Relaxed structures: I-42m Cu2CdGeTe4(001) on Fm-3m MnO(100)

1 cell of Cu2CdGeTe4(001) on 2 of MnO(100), with [100] along [01-1]; the film is strained by +2.1% and +0.1% in the plane and −1.5% along its normal. The learned potential PET-MAD placed the film on the substrate, for up to three pairs of terminations. DFT then relaxed up to 6 Å on each side of the interface, with the rest of the substrate held and the rest of the film rigid, and the same atoms of each slab alone.

The interface (4 Cd, 8 Cu, 4 Ge, 36 Mn, 36 O and 16 Te atoms), relaxed in r2SCAN+rVV10:
104
Lattice="0 6.158 0 -6.2823 0 0 0 0 56" pbc="T T F"
O -4.712 1.037 7.25
O -1.571 1.037 7.25
Mn -3.141 2.577 7.25
Mn 0 2.577 7.25
O -4.712 4.116 7.25
O -1.571 4.116 7.25
Mn -3.141 5.656 7.25
Mn 0 5.656 7.25
Mn -4.712 1.1 9.448
Mn -1.571 1.1 9.448
O -3.141 2.639 9.448
O 0 2.639 9.448
Mn -4.712 4.179 9.448
Mn -1.571 4.179 9.448
O -3.141 5.718 9.448
O 0 5.718 9.448
O -4.712 1.163 11.647
O -1.571 1.163 11.647
Mn -3.141 2.702 11.647
Mn 0 2.702 11.647
O -4.712 4.242 11.647
O -1.571 4.242 11.647
Mn -3.141 5.781 11.647
Mn 0 5.781 11.647
Mn -4.712 1.226 13.845
Mn -1.571 1.226 13.845
O -3.141 2.765 13.845
O 0 2.765 13.845
Mn -4.712 4.304 13.845
Mn -1.571 4.304 13.845
O -3.141 5.844 13.845
O 0 5.844 13.845
O -4.712 1.288 16.044
O -1.571 1.288 16.044
Mn -3.141 2.828 16.044
Mn 0 2.828 16.044
O -4.712 4.367 16.044
O -1.571 4.367 16.044
Mn -3.141 5.907 16.044
Mn 0 5.907 16.044
Mn -4.712 1.351 18.242
Mn -1.571 1.351 18.242
O -3.141 2.891 18.242
O 0 2.891 18.242
Mn -4.712 4.43 18.242
Mn -1.571 4.43 18.242
O -3.141 5.97 18.242
O 0 5.97 18.242
O -4.711 1.415 20.447
O -1.569 1.416 20.442
Mn -3.137 2.955 20.449
Mn -0.002 2.954 20.447
O -4.71 4.495 20.448
O -1.571 4.494 20.446
Mn -3.139 6.034 20.447
Mn -0.001 6.035 20.449
Mn -1.571 1.477 22.647
O -3.127 3.01 22.644
Mn -4.713 4.559 22.632
O -0.013 6.099 22.643
Mn -4.708 1.483 22.652
O -0.013 3.014 22.65
Mn -1.568 4.558 22.664
O -3.126 6.102 22.651
O -4.713 1.532 24.78
Mn -6.251 3.113 24.826
O -4.71 4.613 24.765
O -1.571 4.611 24.817
Mn -3.175 6.148 24.825
O -1.57 1.536 24.864
Mn -3.168 3.12 24.862
Mn -6.249 6.147 24.864
Cu -1.578 1.532 26.901
Te -3.325 3.07 27.839
Te -6.117 6.147 27.842
Ge -4.721 1.53 29.466
Cd -1.581 4.608 29.467
Te -3.24 0.078 31.097
Te -6.201 2.983 31.097
Cu -1.58 1.531 32.397
Cu -4.72 4.61 32.413
Te -3.055 3.158 33.72
Te -0.104 6.062 33.72
Cd -4.72 1.53 35.347
Ge -1.579 4.609 35.347
Te -0.103 3.158 36.973
Te -3.054 6.062 36.974
Cu -1.579 1.531 38.296
Cu -4.721 4.61 38.28
Te -6.196 0.079 39.603
Te -3.245 2.983 39.602
Ge -4.72 1.53 41.229
Cd -1.579 4.609 41.23
Te -3.244 0.079 42.856
Te -6.195 2.983 42.856
Cu -1.58 1.531 44.162
Cu -4.72 4.61 44.179
Te -3.079 3.15 45.478
Te -0.086 6.067 45.475
Ge -1.582 4.607 47.073
Cd -4.722 1.521 47.179
Te -2.854 0.023 48.744
Te -0.269 3.062 48.744
Cu -4.717 4.639 48.751

The strained slab of I-42m Cu2CdGeTe4(001) alone (4 Cd, 8 Cu, 4 Ge and 16 Te atoms), relaxed in r2SCAN+rVV10:
32
Lattice="0 6.158 0 -6.2823 0 0 0 0 34.56" pbc="T T F"
Cu -1.579 1.531 6.786
Te -3.422 3.088 6.805
Te -6.017 6.135 6.803
Cd -1.578 4.614 8.39
Ge -4.721 1.534 8.486
Te -3.223 0.076 10.091
Te -6.215 2.994 10.091
Cu -1.579 1.536 11.389
Cu -4.72 4.615 11.405
Te -3.055 3.163 12.712
Te -0.104 6.067 12.711
Cd -4.72 1.535 14.339
Ge -1.579 4.615 14.338
Te -0.103 3.163 15.965
Te -3.054 6.067 15.965
Cu -1.579 1.536 17.288
Cu -4.721 4.615 17.271
Te -6.196 0.084 18.595
Te -3.245 2.988 18.594
Ge -4.72 1.536 20.221
Cd -1.579 4.614 20.221
Te -3.244 0.084 21.848
Te -6.195 2.988 21.848
Cu -1.579 1.536 23.154
Cu -4.72 4.615 23.171
Te -3.079 3.155 24.469
Te -0.086 6.072 24.467
Ge -1.582 4.612 26.065
Cd -4.722 1.526 26.17
Te -2.854 0.028 27.736
Te -0.269 3.067 27.736
Cu -4.717 4.645 27.742
